Relaxed structures: C2/c Cu6Sn5(110) on Fddd TiSi2(010)

2 cells of Cu6Sn5(110) on 6 of TiSi2(010), with [001] along [101]; the film is strained by +0.3% and −4.9% in the plane and +2.4% along its normal. The learned potential PET-MAD placed the film on the substrate, for up to three pairs of terminations. DFT then relaxed up to 6 Å on each side of the interface, with the rest of the substrate held and the rest of the film rigid, and the same atoms of each slab alone.

The interface (48 Cu, 72 Si, 40 Sn and 36 Ti atoms), relaxed in r2SCAN+rVV10:
196
Lattice="-4.7772 8.5082 0 -11.9431 -4.2541 0 0 0 38.4" pbc="T T F"
Si -8.37 -2.139 7.232
Si -10.759 2.115 7.232
Si -5.982 2.115 7.232
Si -1.204 2.115 7.232
Si -8.37 6.37 7.232
Si -3.593 6.37 7.232
Ti -14.326 -0.002 7.766
Ti -9.549 -0.002 7.766
Ti -4.772 -0.002 7.766
Ti -16.715 4.252 7.766
Ti -11.938 4.252 7.766
Ti -7.161 4.252 7.766
Si -10.749 -2.124 8.508
Si -5.972 -2.124 8.508
Si -13.137 2.13 8.508
Si -8.36 2.13 8.508
Si -3.583 2.13 8.508
Si -5.972 6.384 8.508
Si -11.941 0.001 8.912
Si -7.164 0.001 8.912
Si -2.387 0.001 8.912
Si -14.33 4.255 8.912
Si -9.553 4.255 8.912
Si -4.775 4.255 8.912
Ti -8.362 -2.126 9.839
Ti -10.751 2.128 9.839
Ti -5.974 2.128 9.839
Ti -1.197 2.128 9.839
Ti -8.362 6.383 9.839
Ti -3.585 6.383 9.839
Si -9.555 0.001 10.522
Si -4.778 0.001 10.522
Si -0.001 0.001 10.522
Si -11.944 4.255 10.522
Si -7.167 4.255 10.522
Si -2.389 4.255 10.522
Si -10.752 -2.128 11.079
Si -5.975 -2.128 11.079
Si -13.141 2.126 11.079
Si -8.364 2.126 11.079
Si -3.586 2.126 11.079
Si -5.975 6.38 11.079
Ti -11.943 0.001 11.813
Ti -7.166 0.001 11.813
Ti -2.388 0.001 11.813
Ti -14.331 4.255 11.813
Ti -9.554 4.255 11.813
Ti -4.777 4.255 11.813
Si -8.36 -2.127 12.537
Si -10.749 2.127 12.537
Si -5.972 2.127 12.537
Si -1.194 2.127 12.537
Si -8.36 6.381 12.537
Si -3.583 6.381 12.537
Si -9.555 0 13.159
Si -4.777 0 13.159
Si 0 0 13.159
Si -11.943 4.254 13.159
Si -7.166 4.254 13.159
Si -2.389 4.254 13.159
Ti -10.748 -2.127 13.834
Ti -13.143 2.126 13.902
Ti -8.37 2.133 13.893
Ti -3.59 2.132 13.9
Ti -10.744 6.376 13.91
Ti -5.969 6.382 13.903
Si -7.171 0.012 14.546
Si -14.333 4.259 14.529
Si -11.944 -0.008 14.554
Si -2.384 -0.01 14.623
Si -9.556 4.25 14.642
Si -4.792 4.26 14.654
Si -8.338 -2.134 15.213
Si -10.77 2.118 15.238
Si -5.978 2.141 15.203
Si -1.219 2.14 15.204
Si -8.344 6.363 15.241
Si -3.598 6.384 15.221
Ti -4.776 -0.004 15.889
Ti -11.945 -4.243 15.972
Ti -9.537 0.009 15.957
Ti -11.929 4.231 15.996
Ti -7.176 4.242 16.004
Ti -2.409 4.268 15.962
Si -10.762 -2.068 16.401
Si -8.397 2.14 16.708
Si -3.628 2.157 16.85
Si -10.7 6.32 16.775
Si -6.002 6.4 16.903
Si -7.088 -0.095 17.012
Si -12.031 0.055 17.023
Si -13.145 2.116 16.993
Si -14.236 4.202 16.98
Si -2.369 0.039 17.148
Si -9.541 4.192 17.304
Si -4.823 4.287 17.317
Ti -6.053 2.108 17.921
Ti -8.338 -2.204 18.029
Ti -13.152 -2.037 17.995
Ti -10.715 2.02 18.031
Ti -15.597 2.277 17.968
Ti -8.356 6.394 18.011
Si -10.95 -3.28 18.398
Si -4.611 0.149 18.429
Cu -10.539 -0.847 18.462
Si -8.625 0.578 18.663
Si -2.623 4.31 18.692
Si -11.972 4.03 18.825
Si -7.34 4.137 18.828
Cu -3.577 2.155 19.435
Cu -6.01 6.06 19.439
Cu -13.272 1.973 19.54
Sn -10.679 6.383 19.749
Cu -9.656 3.917 19.807
Cu -14.12 4.199 19.779
Sn -4.831 8.169 20.345
Sn -12.044 -0.18 20.434
Cu -3.668 5.858 20.527
Sn -3.036 -0.275 20.559
Cu -7.404 -0.155 20.567
Sn -5.968 2.087 20.676
Cu -8.147 5.638 20.692
Sn -9.339 -1.886 20.797
Cu -1.496 1.819 20.85
Sn -9.509 1.615 21.216
Sn -3.443 3.542 21.67
Cu -5.377 -0.686 21.98
Cu -13.709 1.371 22.027
Cu -7.878 3.548 21.978
Sn -12.226 3.569 21.986
Cu -11.365 -2.867 22.188
Sn -5.972 5.535 22.197
Cu -7.168 1.195 22.776
Cu -13.002 -0.954 22.866
Cu -11.455 1.104 22.963
Sn -9.653 5.257 22.979
Sn -15.441 3.135 23.077
Cu -5.588 3.117 23.132
Cu -7.97 7.283 23.121
Cu -9.148 -3.238 23.195
Sn -7.54 -1.261 23.408
Sn -1.657 0.843 23.5
Cu -9.26 0.841 24.129
Sn -10.73 -1.291 24.218
Sn -4.782 0.737 24.161
Cu -3.297 2.908 24.225
Cu -11.807 4.878 24.483
Cu -5.82 6.981 24.455
Sn -13.765 0.885 24.633
Sn -7.872 3.036 24.616
Sn -11.091 2.354 25.314
Sn -5.119 4.481 25.314
Cu -13.074 -1.641 25.423
Cu -7.102 0.486 25.423
Cu -15.646 2.489 25.741
Cu -9.675 4.616 25.741
Sn -14.167 4.638 25.776
Sn -8.195 6.765 25.776
Sn -6.632 -1.801 26.635
Sn -0.661 0.326 26.635
Cu -10.95 -1.983 26.836
Sn -9.304 0.085 26.787
Cu -4.978 0.144 26.836
Sn -3.332 2.212 26.787
Cu -13.39 2.276 26.863
Cu -7.419 4.403 26.863
Cu -11.853 4.209 27.045
Cu -5.881 6.337 27.045
Sn -12.853 -0.208 27.64
Sn -6.881 1.919 27.64
Cu -11.195 1.816 27.991
Cu -5.224 3.943 27.991
Cu -8.872 -2.453 28.104
Cu -2.9 -0.326 28.104
Sn -9.512 3.869 28.354
Sn -3.541 5.996 28.354
Cu -10.543 -0.528 28.978
Cu -4.571 1.599 28.978
Cu -8.986 1.387 29.121
Cu -3.015 3.514 29.121
Cu -11.443 5.692 29.14
Cu -5.472 7.819 29.14
Sn -12.844 3.513 29.455
Sn -6.873 5.64 29.455
Sn -11.122 -2.897 29.667
Sn -5.15 -0.77 29.667
Cu -12.727 -0.799 30.259
Cu -6.755 1.328 30.259
Sn -8.228 -0.953 30.378
Sn -2.257 1.175 30.378
Cu -15.233 3.252 30.378
Cu -9.261 5.378 30.378
Sn -11.194 1.331 30.811
Sn -5.223 3.458 30.811
Sn -14.54 0.88 31.257
Sn -8.569 3.007 31.257

The strained slab of C2/c Cu6Sn5(110) alone (48 Cu and 40 Sn atoms), relaxed in r2SCAN+rVV10:
88
Lattice="-4.7772 8.5082 0 -11.9431 -4.2541 0 0 0 25.6" pbc="T T F"
Sn -4.735 8.095 6.696
Cu -11.39 -2.295 7.286
Cu -3.8 2.009 7.39
Cu -13.59 2.198 7.543
Sn -10.749 6.185 7.456
Cu -6.268 6.274 7.492
Sn -3.063 -0.274 8.095
Sn -12.126 0.063 8.071
Sn -6.219 2.069 8.108
Sn -9.044 -2.026 8.206
Cu -1.576 1.862 8.425
Cu -3.95 6.222 8.408
Cu -7.353 -0.247 8.489
Cu -9.944 3.913 8.484
Cu -14.707 4.123 8.483
Cu -8.381 5.805 8.621
Sn -9.408 1.372 8.976
Sn -3.486 3.757 9.149
Cu -5.279 -0.72 9.589
Sn -12.247 3.643 9.577
Cu -7.818 3.554 9.623
Cu -11.404 -2.756 9.689
Cu -13.821 1.49 9.789
Sn -6.072 5.576 9.948
Cu -13.048 -0.888 10.457
Cu -7.071 1.219 10.509
Cu -11.521 1.119 10.633
Cu -5.556 3.135 10.707
Cu -9.208 -3.196 10.77
Sn -15.622 3.247 10.804
Sn -9.668 5.293 10.805
Cu -7.98 7.352 10.805
Sn -7.551 -1.254 11.027
Sn -1.668 0.885 10.998
Cu -9.28 0.852 11.736
Sn -10.762 -1.295 11.825
Sn -4.769 0.782 11.79
Cu -3.297 2.952 11.778
Cu -11.88 4.864 12.106
Cu -5.885 7.068 12.158
Sn -13.826 0.902 12.31
Sn -7.867 3.026 12.28
Sn -11.118 2.369 12.947
Sn -5.146 4.496 12.947
Cu -13.101 -1.626 13.057
Cu -7.13 0.501 13.057
Cu -15.674 2.504 13.374
Cu -9.702 4.631 13.374
Sn -14.194 4.653 13.409
Sn -8.223 6.78 13.409
Sn -6.66 -1.787 14.269
Sn -0.688 0.34 14.269
Sn -9.331 0.099 14.421
Sn -3.36 2.227 14.421
Cu -10.977 -1.968 14.469
Cu -5.006 0.159 14.469
Cu -13.418 2.291 14.497
Cu -7.446 4.418 14.497
Cu -11.88 4.224 14.678
Cu -5.909 6.351 14.678
Sn -12.88 -0.194 15.274
Sn -6.909 1.934 15.274
Cu -11.223 1.831 15.625
Cu -5.251 3.958 15.625
Cu -8.899 -2.439 15.737
Cu -2.928 -0.312 15.737
Sn -9.54 3.883 15.988
Sn -3.568 6.01 15.988
Cu -10.57 -0.513 16.611
Cu -4.598 1.614 16.611
Cu -9.014 1.401 16.755
Cu -3.042 3.528 16.755
Cu -11.471 5.707 16.774
Cu -5.499 7.833 16.774
Sn -12.872 3.528 17.088
Sn -6.9 5.655 17.088
Sn -11.149 -2.883 17.301
Sn -5.178 -0.756 17.301
Cu -12.754 -0.785 17.893
Cu -6.782 1.342 17.893
Sn -8.256 -0.938 18.011
Sn -2.284 1.189 18.011
Cu -15.26 3.266 18.012
Cu -9.289 5.393 18.012
Sn -11.222 1.346 18.444
Sn -5.25 3.473 18.444
Sn -14.568 0.895 18.891
Sn -8.596 3.022 18.891

The interface (48 Cu, 72 Si, 40 Sn and 36 Ti atoms), relaxed in r2SCAN+rVV10:
196
Lattice="-4.7772 8.5082 0 -11.9431 -4.2541 0 0 0 38.4" pbc="T T F"
Si -8.37 -2.139 7.242
Si -10.759 2.115 7.242
Si -5.982 2.115 7.242
Si -1.204 2.115 7.242
Si -8.37 6.37 7.242
Si -3.593 6.37 7.242
Ti -14.326 -0.002 7.776
Ti -9.549 -0.002 7.776
Ti -4.772 -0.002 7.776
Ti -16.715 4.252 7.776
Ti -11.938 4.252 7.776
Ti -7.161 4.252 7.776
Si -10.749 -2.124 8.518
Si -5.972 -2.124 8.518
Si -13.137 2.13 8.518
Si -8.36 2.13 8.518
Si -3.583 2.13 8.518
Si -5.972 6.384 8.518
Si -11.941 0.001 8.921
Si -7.164 0.001 8.921
Si -2.387 0.001 8.921
Si -14.33 4.255 8.921
Si -9.553 4.255 8.921
Si -4.775 4.255 8.921
Ti -8.362 -2.126 9.849
Ti -10.751 2.128 9.849
Ti -5.974 2.128 9.849
Ti -1.197 2.128 9.849
Ti -8.362 6.383 9.849
Ti -3.585 6.383 9.849
Si -9.555 0.001 10.532
Si -4.778 0.001 10.532
Si -0.001 0.001 10.532
Si -11.944 4.255 10.532
Si -7.167 4.255 10.532
Si -2.389 4.255 10.532
Si -10.752 -2.128 11.089
Si -5.975 -2.128 11.089
Si -13.141 2.126 11.089
Si -8.364 2.126 11.089
Si -3.586 2.126 11.089
Si -5.975 6.38 11.089
Ti -11.943 0.001 11.822
Ti -7.166 0.001 11.822
Ti -2.388 0.001 11.822
Ti -14.331 4.255 11.822
Ti -9.554 4.255 11.822
Ti -4.777 4.255 11.822
Si -8.36 -2.127 12.547
Si -10.749 2.127 12.547
Si -5.972 2.127 12.547
Si -1.194 2.127 12.547
Si -8.36 6.381 12.547
Si -3.583 6.381 12.547
Si -9.555 0 13.168
Si -4.777 0 13.168
Si 0 0 13.168
Si -11.943 4.254 13.168
Si -7.166 4.254 13.168
Si -2.389 4.254 13.168
Ti -10.752 -2.126 13.904
Ti -5.977 -2.124 13.928
Ti -13.136 2.131 13.902
Ti -8.355 2.126 13.925
Ti -3.585 2.126 13.871
Ti -5.971 6.385 13.931
Si -11.936 0.013 14.589
Si -7.165 0.002 14.6
Si -2.409 0.005 14.638
Si -4.763 4.246 14.571
Si -14.321 4.264 14.558
Si -9.555 4.265 14.588
Si -13.139 -2.117 15.175
Si -8.366 -2.111 15.224
Si -15.523 2.136 15.208
Si -10.74 2.138 15.218
Si -5.966 2.122 15.204
Si -8.368 6.385 15.254
Ti -0.029 0.011 15.94
Ti -7.166 4.259 15.946
Ti -9.565 0.013 16.006
Ti -4.788 -0.009 15.965
Ti -11.933 4.273 15.969
Ti -2.391 4.257 15.994
Si -3.543 2.065 16.575
Si -13.125 2.109 16.65
Si -10.764 -2.102 16.823
Si -8.316 2.125 16.761
Si -10.742 6.376 16.777
Si -5.983 6.432 16.789
Si -14.4 4.305 17.033
Si -4.811 4.334 17.078
Si -11.979 0.024 17.159
Si -7.156 0 17.231
Si -9.567 4.229 17.176
Si -2.454 -0.001 17.36
Ti -10.759 2.109 17.947
Ti -1.212 2.155 17.892
Ti -8.362 -2.163 17.957
Ti -5.808 2.106 17.955
Ti -15.441 2.158 18.025
Ti -8.352 6.304 18.023
Si -11.704 -4.088 18.499
Si -12.679 3.742 18.517
Si -6.906 4.319 18.466
Si -3.186 3.61 18.584
Si -4.967 -0.24 18.666
Si -9.541 -0.046 18.654
Cu -10.89 -2.065 19.37
Cu -3.257 1.409 19.388
Cu -7.299 -0.007 19.607
Sn -9.791 3.927 19.903
Sn -12.11 0.344 19.969
Sn -5.795 6.766 20.043
Cu -1.002 0.86 20.351
Cu -9.389 1.414 20.513
Sn -6.954 2.681 20.529
Cu -13.428 2.84 20.545
Sn -12.115 5.599 20.547
Cu -7.655 5.174 20.602
Cu -5.204 0.881 20.706
Sn -3.296 5.267 20.674
Cu -9.271 -1.122 20.826
Sn -4.619 -1.572 21.326
Sn -10.405 -3.655 21.409
Cu -3.014 0.535 21.836
Cu -11.285 2.449 21.796
Cu -5.512 4.675 21.942
Sn -13.436 -1.552 22.037
Sn -7.456 0.235 22.303
Cu -7.017 6.665 22.603
Cu -12.92 4.361 22.677
Cu -0.693 0.142 22.79
Sn -10.678 -0.035 22.865
Cu -6.675 -2.158 23.004
Cu -9.156 2.107 23.046
Sn -4.775 2.209 22.959
Cu -3.259 4.311 23.084
Sn -13.488 1.987 23.3
Sn -7.64 4.183 23.361
Sn -10.674 4.008 24.024
Cu -15.165 4.131 24.011
Sn -4.761 6.279 24.035
Cu -9.206 6.256 24.05
Cu -12.932 -0.338 24.354
Cu -6.998 1.815 24.394
Sn -8.973 -2.217 24.473
Sn -2.964 -0.038 24.454
Sn -12.236 -2.872 25.187
Sn -6.264 -0.745 25.187
Cu -13.024 3.768 25.296
Cu -7.053 5.895 25.296
Cu -10.82 -0.61 25.613
Sn -9.34 1.539 25.649
Cu -4.848 1.517 25.613
Sn -3.369 3.666 25.649
Sn -12.549 1.456 26.456
Sn -6.578 3.583 26.456
Sn -15.236 3.386 26.63
Sn -9.264 5.514 26.63
Cu -10.914 3.412 26.71
Cu -4.942 5.539 26.71
Cu -8.573 -0.825 26.754
Cu -2.601 1.302 26.754
Cu -13.002 -1.03 26.938
Cu -7.03 1.096 26.938
Sn -12.833 5.192 27.529
Sn -6.861 7.32 27.529
Cu -12.359 -3.421 27.881
Cu -6.387 -1.293 27.881
Cu -14.769 0.896 27.938
Cu -8.798 3.023 27.938
Sn -10.662 -1.392 28.226
Sn -4.69 0.735 28.226
Cu -10.527 4.878 28.764
Cu -4.556 7.005 28.764
Cu -12.591 0.448 29.004
Cu -6.619 2.576 29.004
Cu -14.915 4.635 29.023
Cu -8.943 6.762 29.023
Sn -8.061 0.433 29.35
Sn -2.09 2.56 29.35
Sn -11.025 2.446 29.508
Sn -5.054 4.573 29.508
Cu -12.701 4.585 30.187
Cu -6.729 6.712 30.187
Cu -10.443 0.092 30.276
Cu -4.471 2.219 30.276
Sn -14.087 2.295 30.253
Sn -8.115 4.423 30.253
Sn -6.381 -1.704 30.722
Sn -0.409 0.424 30.722
Sn -9.718 -2.232 31.16
Sn -3.747 -0.105 31.16
Cu -10.464 4.327 31.21
Cu -4.493 6.454 31.21

The strained slab of C2/c Cu6Sn5(110) alone (48 Cu and 40 Sn atoms), relaxed in r2SCAN+rVV10:
88
Lattice="-4.7772 8.5082 0 -11.9431 -4.2541 0 0 0 25.6" pbc="T T F"
Sn -11.784 1.236 6.981
Sn -5.811 3.366 6.981
Cu -13.427 -0.701 7.221
Cu -7.455 1.429 7.221
Sn -11.801 5.188 7.848
Sn -5.83 7.317 7.848
Sn -9.172 3.329 7.866
Sn -3.201 5.455 7.865
Cu -11.121 -1.146 8.089
Cu -5.15 0.983 8.09
Cu -13.386 3.033 8.153
Cu -7.415 5.162 8.154
Cu -9.54 0.753 8.277
Cu -3.569 2.88 8.28
Sn -10.571 -3.703 8.668
Sn -4.599 -1.575 8.668
Cu -8.963 -1.61 9.229
Cu -2.991 0.517 9.229
Cu -11.282 2.641 9.318
Cu -5.311 4.769 9.319
Sn -13.239 -1.725 9.579
Sn -7.268 0.401 9.578
Cu -13.038 4.552 10.156
Cu -7.066 6.679 10.156
Cu -6.698 -2.031 10.339
Cu -0.726 0.096 10.34
Sn -10.808 0.136 10.451
Cu -9.141 2.192 10.488
Sn -4.837 2.263 10.453
Cu -3.169 4.319 10.488
Sn -13.52 2.066 10.703
Sn -7.549 4.193 10.703
Cu -15.2 4.156 11.442
Cu -9.228 6.283 11.442
Sn -10.709 4.126 11.477
Sn -4.737 6.253 11.478
Cu -13.001 -0.285 11.829
Cu -7.03 1.842 11.829
Sn -9.007 -2.144 11.927
Sn -3.036 -0.018 11.927
Sn -12.26 -2.824 12.627
Sn -6.288 -0.697 12.627
Cu -13.048 3.816 12.737
Cu -7.077 5.943 12.737
Cu -10.844 -0.562 13.054
Sn -9.364 1.587 13.089
Cu -4.872 1.565 13.054
Sn -3.393 3.714 13.089
Sn -12.573 1.504 13.897
Sn -6.601 3.631 13.897
Sn -15.259 3.435 14.071
Sn -9.288 5.562 14.071
Cu -8.597 -0.777 14.195
Cu -2.625 1.35 14.195
Cu -10.938 3.46 14.151
Cu -4.966 5.587 14.151
Cu -13.026 -0.982 14.378
Cu -7.054 1.145 14.378
Sn -12.857 5.24 14.97
Sn -6.885 7.368 14.97
Cu -12.382 -3.372 15.322
Cu -6.411 -1.245 15.322
Cu -14.793 0.944 15.379
Cu -8.822 3.072 15.379
Sn -10.685 -1.344 15.666
Sn -4.714 0.783 15.666
Cu -10.551 4.926 16.204
Cu -4.58 7.053 16.204
Cu -12.614 0.497 16.445
Cu -6.643 2.624 16.445
Cu -14.939 4.683 16.463
Cu -8.967 6.81 16.463
Sn -8.085 0.481 16.791
Sn -2.113 2.608 16.791
Sn -11.049 2.494 16.949
Sn -5.078 4.621 16.949
Cu -12.725 4.633 17.628
Cu -6.753 6.76 17.628
Cu -10.467 0.14 17.717
Sn -14.111 2.343 17.694
Cu -4.495 2.267 17.717
Sn -8.139 4.471 17.694
Sn -6.405 -1.655 18.162
Sn -0.433 0.472 18.162
Sn -9.742 -2.184 18.601
Sn -3.771 -0.057 18.601
Cu -10.488 4.375 18.651
Cu -4.516 6.502 18.651

The interface (48 Cu, 72 Si, 40 Sn and 36 Ti atoms), relaxed in r2SCAN+rVV10:
196
Lattice="-4.7772 8.5082 0 -11.9431 -4.2541 0 0 0 38.4" pbc="T T F"
Si -8.37 -2.139 7.191
Si -10.759 2.115 7.191
Si -5.982 2.115 7.191
Si -1.204 2.115 7.191
Si -8.37 6.37 7.191
Si -3.593 6.37 7.191
Ti -14.326 -0.002 7.725
Ti -9.549 -0.002 7.725
Ti -4.772 -0.002 7.725
Ti -16.715 4.252 7.725
Ti -11.938 4.252 7.725
Ti -7.161 4.252 7.725
Si -10.749 -2.124 8.467
Si -5.972 -2.124 8.467
Si -13.137 2.13 8.467
Si -8.36 2.13 8.467
Si -3.583 2.13 8.467
Si -5.972 6.384 8.467
Si -11.941 0.001 8.871
Si -7.164 0.001 8.871
Si -2.387 0.001 8.871
Si -14.33 4.255 8.871
Si -9.553 4.255 8.871
Si -4.775 4.255 8.871
Ti -8.362 -2.126 9.799
Ti -10.751 2.128 9.799
Ti -5.974 2.128 9.799
Ti -1.197 2.128 9.799
Ti -8.362 6.383 9.799
Ti -3.585 6.383 9.799
Si -9.555 0.001 10.481
Si -4.778 0.001 10.481
Si -0.001 0.001 10.481
Si -11.944 4.255 10.481
Si -7.167 4.255 10.481
Si -2.389 4.255 10.481
Si -10.752 -2.128 11.039
Si -5.975 -2.128 11.039
Si -13.141 2.126 11.039
Si -8.364 2.126 11.039
Si -3.586 2.126 11.039
Si -5.975 6.38 11.039
Ti -11.943 0.001 11.772
Ti -7.166 0.001 11.772
Ti -2.388 0.001 11.772
Ti -14.331 4.255 11.772
Ti -9.554 4.255 11.772
Ti -4.777 4.255 11.772
Si -8.36 -2.127 12.496
Si -10.749 2.127 12.496
Si -5.972 2.127 12.496
Si -1.194 2.127 12.496
Si -8.36 6.381 12.496
Si -3.583 6.381 12.496
Si -9.555 0 13.118
Si -4.777 0 13.118
Si 0 0 13.118
Si -11.943 4.254 13.118
Si -7.166 4.254 13.118
Si -2.389 4.254 13.118
Ti -10.758 -2.125 13.849
Ti -8.353 2.121 13.85
Ti -3.599 2.141 13.847
Ti -10.748 6.379 13.848
Ti -13.131 2.124 13.859
Ti -5.972 6.384 13.864
Si -2.409 0.008 14.512
Si -9.538 4.248 14.511
Si -14.33 4.256 14.468
Si -11.951 0 14.604
Si -7.15 -0.001 14.618
Si -4.792 4.262 14.6
Si -8.355 -2.128 15.139
Si -8.368 6.379 15.149
Si -15.514 2.12 15.161
Si -10.746 2.101 15.167
Si -5.978 2.139 15.189
Si -1.225 2.144 15.169
Ti -9.537 -0.01 15.913
Ti -0.015 -0.003 15.874
Ti -11.926 4.247 15.865
Ti -14.338 0.021 15.966
Ti -4.769 -0.002 15.97
Ti -7.175 4.265 15.982
Si -10.79 -2.083 16.608
Si -3.654 2.219 16.61
Si -5.984 -2.121 16.692
Si -8.309 2.065 16.692
Si -5.949 6.361 16.676
Si -13.078 2.083 16.856
Si -14.282 4.179 16.904
Si -2.324 -0.035 16.987
Si -9.629 4.265 16.986
Si -7.144 -0.018 17.222
Si -11.907 -0.044 17.28
Si -4.79 4.293 17.34
Ti -8.391 -2.255 17.874
Ti -10.648 2.056 17.9
Ti -1.295 2.124 17.901
Ti -15.519 2.209 17.888
Ti -8.365 6.37 17.861
Ti -5.987 2.155 17.957
Si -11.263 -3.692 18.424
Si -9.43 -0.084 18.527
Si -12.252 3.869 18.531
Si -14.294 0.146 18.643
Si -3.869 0.748 18.595
Si -8.177 3.518 18.73
Sn -10.936 6.074 19.534
Sn -5.631 7.224 19.696
Cu -4.529 4.742 19.774
Cu -10.293 3.505 20.072
Sn -9.543 -3.361 20.366
Sn -12.716 -1.22 20.506
Cu -8.322 -1.061 20.453
Cu -2.373 0.945 20.489
Sn -6.719 1.086 20.492
Sn -8.464 7.131 20.529
Sn -10.019 1.013 20.954
Cu -14.337 0.864 21.093
Sn -12.721 2.887 21.468
Sn -6.675 4.769 21.485
Sn -3.884 3.007 21.576
Cu -12.043 -3.589 21.653
Cu -8.426 2.879 21.716
Cu -6.138 -1.22 21.829
Cu -10.516 -1.375 21.94
Cu -4.485 0.604 22.023
Sn -10.387 4.673 22.443
Sn -4.293 6.629 22.404
Cu -12.261 0.376 22.647
Cu -6.26 2.373 22.88
Cu -14.713 4.569 22.932
Cu -8.736 6.714 23.041
Sn -8.248 -1.821 23.199
Sn -2.168 0.24 23.239
Cu -13.964 2.179 23.75
Cu -8.014 4.338 23.785
Cu -12.476 4.19 23.985
Cu -6.425 6.261 23.954
Sn -11.739 -2.201 24.099
Cu -10.156 -0.119 24.131
Cu -4.112 2.033 24.14
Sn -5.775 -0.029 24.189
Sn -8.515 1.851 24.285
Sn -2.435 3.974 24.269
Sn -11.678 1.782 25.049
Cu -10.189 3.929 25.097
Sn -5.695 3.911 25.099
Cu -4.186 6.043 25.106
Cu -7.979 -0.475 25.466
Cu -2.007 1.652 25.466
Sn -14.74 4.039 25.573
Sn -8.769 6.166 25.573
Sn -12.022 5.49 26.261
Sn -6.051 7.617 26.261
Cu -13.996 1.512 26.384
Cu -8.024 3.639 26.384
Cu -11.804 -2.909 26.745
Cu -5.833 -0.782 26.745
Sn -10.329 -0.74 26.741
Sn -4.357 1.387 26.741
Sn -13.506 -0.817 27.553
Sn -7.535 1.31 27.553
Sn -10.228 3.175 27.739
Sn -4.256 5.302 27.739
Cu -9.56 -3.082 27.838
Cu -3.588 -0.955 27.838
Cu -11.9 1.148 27.774
Cu -5.929 3.275 27.774
Cu -7.998 -1.17 28.009
Cu -2.026 0.957 28.009
Sn -13.811 2.975 28.626
Sn -7.84 5.102 28.626
Cu -12.109 4.936 28.947
Cu -6.138 7.063 28.947
Cu -9.752 0.669 28.974
Cu -3.78 2.796 28.974
Sn -11.644 -3.723 29.389
Sn -5.672 -1.596 29.389
Cu -11.536 2.67 29.93
Cu -5.564 4.797 29.93
Cu -7.579 0.351 30.114
Cu -1.607 2.478 30.114
Cu -9.936 4.457 30.09
Cu -3.965 6.584 30.09
Sn -8.915 -1.903 30.402
Sn -2.943 0.224 30.402
Sn -11.919 0.242 30.515
Sn -5.948 2.369 30.515
Cu -13.68 2.044 31.024
Cu -7.709 4.171 31.024
Cu -11.303 -2.056 31.195
Cu -5.332 0.071 31.195
Sn -9.273 2.11 31.288
Sn -3.301 4.237 31.288

The strained slab of C2/c Cu6Sn5(110) alone (48 Cu and 40 Sn atoms), relaxed in r2SCAN+rVV10:
88
Lattice="-4.7772 8.5082 0 -11.9431 -4.2541 0 0 0 25.6" pbc="T T F"
Sn -11.226 5.517 6.96
Sn -5.255 7.644 6.96
Sn -9.858 -3.452 7.439
Sn -3.886 -1.325 7.439
Sn -12.854 -1.189 7.857
Sn -6.882 0.938 7.857
Cu -10.596 3.143 7.87
Cu -4.625 5.27 7.87
Cu -8.328 -1.346 7.963
Cu -2.357 0.781 7.963
Sn -9.959 0.786 8.595
Sn -3.988 2.913 8.595
Sn -12.994 2.862 8.775
Sn -7.022 4.989 8.775
Cu -12.08 -3.497 9.098
Cu -6.109 -1.37 9.098
Cu -14.411 0.69 9.12
Cu -8.44 2.817 9.12
Cu -10.532 -1.569 9.248
Cu -4.561 0.558 9.248
Sn -10.367 4.67 9.882
Sn -4.396 6.797 9.882
Cu -12.223 0.271 10.147
Cu -6.252 2.398 10.147
Cu -14.655 4.584 10.223
Cu -8.684 6.711 10.223
Sn -8.222 -1.883 10.583
Sn -2.251 0.244 10.583
Cu -13.982 2.182 11.167
Cu -8.01 4.309 11.167
Cu -10.124 -0.136 11.42
Cu -4.152 1.991 11.42
Cu -12.468 4.132 11.367
Cu -6.497 6.259 11.367
Sn -11.746 -2.214 11.463
Sn -5.774 -0.087 11.463
Sn -8.47 1.813 11.62
Sn -2.498 3.94 11.62
Sn -11.667 1.755 12.425
Sn -5.695 3.882 12.425
Cu -10.189 3.906 12.474
Cu -4.217 6.033 12.474
Cu -7.991 -0.474 12.808
Cu -2.019 1.653 12.808
Sn -14.753 4.04 12.915
Sn -8.781 6.167 12.915
Sn -12.035 5.491 13.604
Sn -6.063 7.618 13.604
Cu -14.008 1.512 13.726
Cu -8.036 3.639 13.726
Cu -11.816 -2.908 14.087
Cu -5.845 -0.781 14.087
Sn -10.341 -0.74 14.083
Sn -4.37 1.387 14.083
Sn -13.519 -0.817 14.895
Sn -7.547 1.311 14.895
Cu -11.913 1.149 15.116
Sn -10.24 3.175 15.082
Cu -5.941 3.276 15.116
Sn -4.269 5.303 15.082
Cu -9.572 -3.081 15.18
Cu -3.601 -0.954 15.18
Cu -8.01 -1.169 15.352
Cu -2.039 0.958 15.352
Sn -13.824 2.976 15.968
Sn -7.852 5.103 15.968
Cu -9.764 0.67 16.316
Cu -3.792 2.797 16.316
Cu -12.121 4.937 16.289
Cu -6.15 7.064 16.289
Sn -11.656 -3.722 16.731
Sn -5.685 -1.595 16.731
Cu -11.548 2.671 17.273
Cu -5.577 4.798 17.273
Cu -9.949 4.458 17.433
Cu -3.977 6.585 17.433
Cu -7.591 0.351 17.456
Cu -1.619 2.478 17.456
Sn -8.927 -1.902 17.744
Sn -2.955 0.225 17.744
Sn -11.932 0.243 17.858
Sn -5.96 2.37 17.858
Cu -13.693 2.045 18.367
Cu -7.721 4.172 18.367
Cu -11.315 -2.055 18.537
Cu -5.344 0.072 18.537
Sn -9.285 2.111 18.631
Sn -3.313 4.238 18.631
